Relaxed structures: InAs/In0.8125Al0.1875As0.125P0.875 on In0.75Al0.25As(001)

Each layer is strained to the substrate's lattice, and an alloy is one quasirandom cell.

Bulk In0.8125Al0.1875As0.125P0.875, strained in its (001) plane (3 Al, 2 As, 13 In and 14 P atoms), relaxed in r2SCAN+rVV10:
32
Lattice="8.4584 0 0 0 8.4584 0 0 0 11.2984" pbc="T T T"
In 0.022 4.241 0.695
Al 4.202 4.249 0.688
In 4.243 8.434 0.726
In 8.439 8.439 0.732
P 2.223 4.24 2.022
As 6.237 4.339 2.105
P 2.127 8.453 2.136
P 6.323 8.348 2.22
In 6.268 2.109 3.528
In 2.2 2.152 3.498
In 2.154 6.312 3.533
Al 6.308 6.352 3.567
P 8.364 6.34 4.836
As 0.012 2.114 4.925
P 4.226 2.213 5.049
P 4.328 6.249 4.956
Al 4.249 4.251 6.33
In 4.242 8.439 6.345
In 8.441 4.289 6.356
In 8.445 8.395 6.376
P 2.225 4.249 7.654
P 6.233 4.235 7.687
P 2.132 8.445 7.777
P 6.325 8.453 7.811
In 2.152 2.149 9.167
In 6.307 2.154 9.187
In 2.156 6.313 9.172
In 6.299 6.304 9.191
P 8.456 2.114 10.581
P 0.005 6.339 10.554
P 4.231 2.209 10.698
P 4.219 6.244 10.672

A superlattice of the two layers (5 Al, 28 As, 43 In and 20 P atoms), relaxed in r2SCAN:
96
Lattice="8.4584 0 0 0 8.4584 0 0 0 35.572" pbc="T T T"
In 4.254 4.263 0.774
In 8.437 4.297 0.802
In 4.242 8.434 0.792
In 8.448 8.394 0.78
As 2.123 4.262 2.314
As 2.113 8.429 2.322
As 6.348 8.449 2.35
As 6.338 4.244 2.361
In 2.113 2.119 3.845
In 6.348 2.114 3.885
In 2.122 6.343 3.903
In 6.34 6.349 3.912
As 0.012 2.116 5.425
As 4.22 2.115 5.421
As 0.004 6.345 5.447
As 4.228 6.346 5.458
In 0.004 0.006 6.987
In 4.226 0.009 6.991
In 0.003 4.225 6.988
In 4.227 4.222 6.991
As 2.114 0.002 8.543
As 6.345 0.003 8.536
As 2.113 4.228 8.545
As 6.346 4.227 8.538
In 2.112 2.113 10.094
In 6.346 2.114 10.091
In 2.112 6.346 10.094
In 6.346 6.345 10.091
As 4.23 2.114 11.636
As 8.457 2.106 11.646
As 4.229 6.343 11.642
As -0.001 6.35 11.653
In 4.23 0.004 13.188
In 8.455 0.004 13.217
In 0.002 4.223 13.189
In 4.225 4.224 13.189
As 2.112 4.212 14.744
As 6.343 4.219 14.73
As 2.13 0.014 14.754
As 6.325 0.006 14.76
In 2.137 2.115 16.331
In 6.318 2.127 16.309
In 2.129 6.339 16.273
In 6.324 6.327 16.281
As 8.443 2.084 17.842
As 4.221 6.243 17.849
As 0.002 6.365 17.79
As 4.24 2.204 17.922
In 0.018 4.245 19.312
Al 4.201 4.258 19.301
In 4.247 8.418 19.335
In 8.432 8.431 19.404
P 2.225 4.244 20.64
As 6.232 4.347 20.729
P 2.142 8.448 20.773
P 6.305 8.341 20.868
In 2.208 2.154 22.127
In 6.263 2.113 22.158
In 2.159 6.309 22.169
Al 6.303 6.35 22.21
P 8.364 6.337 23.471
As 0.013 2.115 23.551
P 4.327 6.245 23.599
P 4.227 2.216 23.687
Al 4.248 4.249 24.97
In 8.44 4.286 24.991
In 4.241 8.439 24.983
In 8.445 8.396 25.009
P 2.226 4.249 26.291
P 6.232 4.234 26.323
P 2.131 8.445 26.416
P 6.325 8.453 26.45
In 2.155 2.152 27.806
In 6.306 2.157 27.826
In 2.159 6.31 27.811
In 6.297 6.301 27.83
P 8.457 2.125 29.215
P 0.006 6.328 29.188
P 4.232 2.212 29.345
P 4.22 6.24 29.318
In 0.021 4.241 30.649
Al 4.201 4.248 30.642
In 8.44 8.439 30.641
In 4.245 8.433 30.671
P 2.224 4.24 31.982
As 6.236 4.341 32.068
P 6.346 8.35 32.14
P 2.11 8.453 32.057
In 2.182 2.135 33.44
In 6.289 2.095 33.469
In 2.135 6.33 33.476
Al 6.331 6.375 33.508
P 8.362 6.333 34.814
As 0.013 2.129 34.911
P 4.332 6.359 34.852
P 4.227 2.108 34.957
